Relaxed structures: I4/mmm Pt2Si(101) on Pnma Ca2GeO4(101)

6 cells of Pt2Si(101) on 1 of Ca2GeO4(101), with [1-3-1] along [010]; the film is strained by +3.1% and −2.6% in the plane and +0.1% along its normal. The learned potential PET-MAD placed the film on the substrate, for up to three pairs of terminations. DFT then relaxed up to 6 Å on each side of the interface, with the rest of the substrate held and the rest of the film rigid, and the same atoms of each slab alone.

The interface (32 Ca, 16 Ge, 64 O, 48 Pt and 24 Si atoms), relaxed in r2SCAN+rVV10:
184
Lattice="6.7692 0 0 0 12.5038 0 0 0 44.8" pbc="T T F"
Ca 0.317 3.781 6.741
Ca 6.438 10.451 6.746
O 0.238 0.034 7.029
O 1.692 5.325 7.109
O 3.221 12.416 7.058
O 5.295 4.866 7.502
O 1.434 10.27 7.949
Ge 1.763 12.03 7.889
Ca 5.001 0.869 7.954
Ca 5.067 7.015 8.137
O 5.119 9.332 8.084
O 6.488 2.696 8.567
O 3.725 2.652 8.694
Ge 1.704 5.987 8.691
Ge 5.055 3.749 8.868
O 0.319 7.033 9.093
O 3.089 7.004 9.12
O 1.719 0.126 9.574
Ge 5.06 10.134 9.639
O 5.105 11.913 9.602
Ca 1.73 2.524 9.844
Ca 1.669 8.889 9.802
O 1.684 4.824 10.044
O 5.083 4.58 10.416
O 3.642 9.83 10.633
O 6.456 9.801 10.674
Ca 0.021 5.94 11.216
Ca 3.361 5.926 11.226
Ca 0.037 12.137 11.164
Ca 3.379 12.167 11.172
O 0.294 1.977 11.754
O 3.098 1.984 11.772
O 1.693 7.415 11.864
O 5.077 7.034 12.335
Ca 5.077 3.026 12.477
Ca 5.077 9.312 12.553
O 5.077 11.733 12.747
Ge 1.692 1.611 12.779
O 1.692 12.327 12.777
O 3.677 4.853 13.318
O 6.477 4.853 13.318
Ge 1.692 8.164 13.434
Ge 5.077 5.876 13.696
O 0.292 9.187 13.812
O 3.092 9.187 13.812
O 5.077 1.713 14.352
O 1.692 2.307 14.382
Ge 5.077 12.43 14.35
Ca 1.692 4.728 14.576
Ca 1.692 11.014 14.652
O 1.692 7.006 14.794
O 5.077 6.643 15.265
O 3.677 12.053 15.373
O 6.477 12.053 15.373
Ca 0 1.865 15.943
Ca 3.385 1.865 15.943
Ca 0 8.117 15.943
Ca 3.385 8.117 15.943
O 0.292 4.18 16.512
O 3.092 4.18 16.512
O 1.692 9.591 16.62
O 5.077 9.228 17.091
Ca 5.077 5.219 17.233
Ca 5.077 11.506 17.309
O 5.077 1.423 17.503
O 1.692 2.017 17.533
Ge 1.692 3.804 17.535
O 3.677 7.047 18.073
O 6.477 7.047 18.073
Ge 1.692 10.358 18.189
Ge 5.077 8.069 18.451
O 0.292 11.38 18.567
O 3.092 11.38 18.567
Ge 5.077 2.119 19.106
O 5.077 3.906 19.108
O 1.692 4.5 19.137
Ca 1.692 6.921 19.331
Ca 1.692 0.704 19.408
O 1.692 9.199 19.55
O 5.064 8.877 20.003
O 3.69 1.714 20.123
O 6.479 1.724 20.108
Ca 3.358 4.024 20.702
Ca 6.76 4.067 20.674
Ca 3.35 10.296 20.74
Ca 6.754 10.357 20.699
O 0.338 6.381 21.145
O 3.124 6.317 21.22
O 1.7 11.776 21.426
Ca 5.159 7.325 21.836
Ca 5.157 1.187 22.046
O 4.987 11.328 22.049
O 5.083 3.553 22.207
Ge 1.687 6.042 22.245
O 1.617 4.255 22.269
O 6.544 9.159 22.721
Ge 1.718 0.071 23.011
O 3.742 8.963 23.035
O 0.362 1.128 23.242
O 3.132 1.155 23.33
Ge 5.119 10.035 23.271
O 5.362 6.042 23.655
O 1.773 6.905 23.734
Ge 4.993 4.348 23.756
Ca 1.692 2.961 24.083
Ca 1.559 9.152 24.084
O 2.033 11.353 24.259
O 3.47 4.306 24.588
O 6.215 3.53 24.826
Ca 3.626 6.638 24.889
O 5.308 10.663 24.892
Ca 3.916 12.388 25.038
Si 6.074 3.483 26.483
Pt 5.042 9.629 26.821
Pt 1.702 11.822 27.101
Pt 1.742 7.668 27.16
Pt 5.102 1.451 27.261
Pt 1.496 3.465 27.34
Pt 5.107 5.493 27.307
Si 6.202 7.667 27.585
Si 2.828 9.749 27.617
Si 2.785 1.424 27.669
Si 2.791 5.524 27.724
Si 6.196 11.792 27.69
Pt 0.528 9.741 28.518
Pt 3.981 11.775 28.543
Pt 0.577 1.345 28.631
Pt 3.947 3.472 28.595
Pt 0.59 5.639 28.621
Pt 4.023 7.718 28.566
Pt 6.284 3.514 30.149
Pt 2.868 9.767 30.143
Pt 2.904 1.415 30.171
Pt 2.917 5.628 30.171
Pt 6.285 7.703 30.168
Pt 6.263 11.831 30.178
Si 0.629 1.473 30.988
Si 4.04 3.53 30.968
Si 0.631 5.594 30.985
Si 4.021 7.715 30.979
Si 0.625 9.782 30.963
Si 4.007 11.862 30.974
Pt 5.137 1.466 31.789
Pt 1.753 3.55 31.789
Pt 5.137 5.633 31.789
Pt 1.753 7.718 31.789
Pt 5.137 9.802 31.789
Pt 1.753 11.885 31.789
Pt 0.591 1.574 33.429
Pt 3.976 3.658 33.429
Pt 0.591 5.742 33.429
Pt 3.976 7.826 33.429
Pt 0.591 9.91 33.429
Pt 3.976 11.994 33.429
Si 5.087 1.584 34.233
Si 1.703 3.668 34.233
Si 5.087 5.752 34.233
Si 1.703 7.836 34.233
Si 5.087 9.92 34.233
Si 1.703 12.004 34.233
Pt 2.817 1.605 35.067
Pt 6.202 3.689 35.067
Pt 2.817 5.773 35.067
Pt 6.202 7.857 35.067
Pt 2.817 9.941 35.067
Pt 6.202 12.025 35.067
Pt 5.128 1.618 36.635
Pt 1.744 3.702 36.635
Pt 5.128 5.786 36.635
Pt 1.744 7.87 36.635
Pt 5.128 9.954 36.635
Pt 1.744 12.038 36.635
Si 2.912 1.615 37.608
Si 6.296 3.7 37.608
Si 2.912 5.784 37.608
Si 6.296 7.867 37.608
Si 2.912 9.951 37.608
Si 6.296 12.035 37.608
Pt 0.632 1.617 38.071
Pt 4.016 3.701 38.071
Pt 0.632 5.785 38.071
Pt 4.016 7.869 38.071
Pt 0.632 9.953 38.071
Pt 4.016 12.037 38.071

The strained slab of I4/mmm Pt2Si(101) alone (48 Pt and 24 Si atoms), relaxed in r2SCAN+rVV10:
72
Lattice="6.7692 0 0 0 12.5038 0 0 0 24" pbc="T T F"
Pt 5.082 1.387 6.539
Pt 1.698 3.471 6.539
Pt 5.082 5.555 6.54
Pt 1.697 7.639 6.54
Pt 5.082 9.723 6.54
Pt 1.697 11.807 6.54
Si 2.805 1.392 7.038
Si 6.189 3.476 7.038
Si 2.805 5.56 7.038
Si 6.189 7.644 7.038
Si 2.805 9.728 7.038
Si 6.189 11.812 7.038
Pt 0.581 1.392 7.965
Pt 3.965 3.476 7.965
Pt 0.581 5.56 7.965
Pt 3.965 7.644 7.965
Pt 0.581 9.728 7.965
Pt 3.965 11.812 7.965
Pt 2.887 1.419 9.549
Pt 6.272 3.503 9.549
Pt 2.887 5.586 9.549
Pt 6.272 7.67 9.549
Pt 2.887 9.754 9.549
Pt 6.272 11.838 9.549
Si 0.624 1.438 10.375
Si 4.008 3.522 10.375
Si 0.624 5.606 10.375
Si 4.008 7.69 10.375
Si 0.624 9.774 10.375
Si 4.008 11.858 10.375
Pt 5.122 1.456 11.182
Pt 1.738 3.54 11.182
Pt 5.122 5.624 11.182
Pt 1.738 7.708 11.182
Pt 5.122 9.792 11.182
Pt 1.738 11.876 11.182
Pt 0.576 1.565 12.822
Pt 3.961 3.649 12.822
Pt 0.576 5.733 12.822
Pt 3.961 7.817 12.822
Pt 0.576 9.901 12.822
Pt 3.961 11.985 12.822
Si 5.072 1.575 13.626
Si 1.688 3.658 13.626
Si 5.072 5.742 13.626
Si 1.688 7.826 13.626
Si 5.072 9.91 13.626
Si 1.688 11.994 13.626
Pt 2.802 1.596 14.46
Pt 6.187 3.68 14.46
Pt 2.802 5.764 14.46
Pt 6.187 7.848 14.46
Pt 2.802 9.932 14.46
Pt 6.187 12.016 14.46
Pt 5.113 1.609 16.028
Pt 1.729 3.693 16.028
Pt 5.113 5.777 16.028
Pt 1.729 7.861 16.028
Pt 5.113 9.945 16.028
Pt 1.729 12.029 16.028
Si 2.897 1.606 17
Si 6.281 3.69 17
Si 2.897 5.774 17
Si 6.281 7.858 17
Si 2.897 9.942 17
Si 6.281 12.026 17
Pt 0.617 1.607 17.464
Pt 4.001 3.691 17.464
Pt 0.617 5.775 17.464
Pt 4.001 7.859 17.464
Pt 0.617 9.943 17.464
Pt 4.001 12.027 17.464
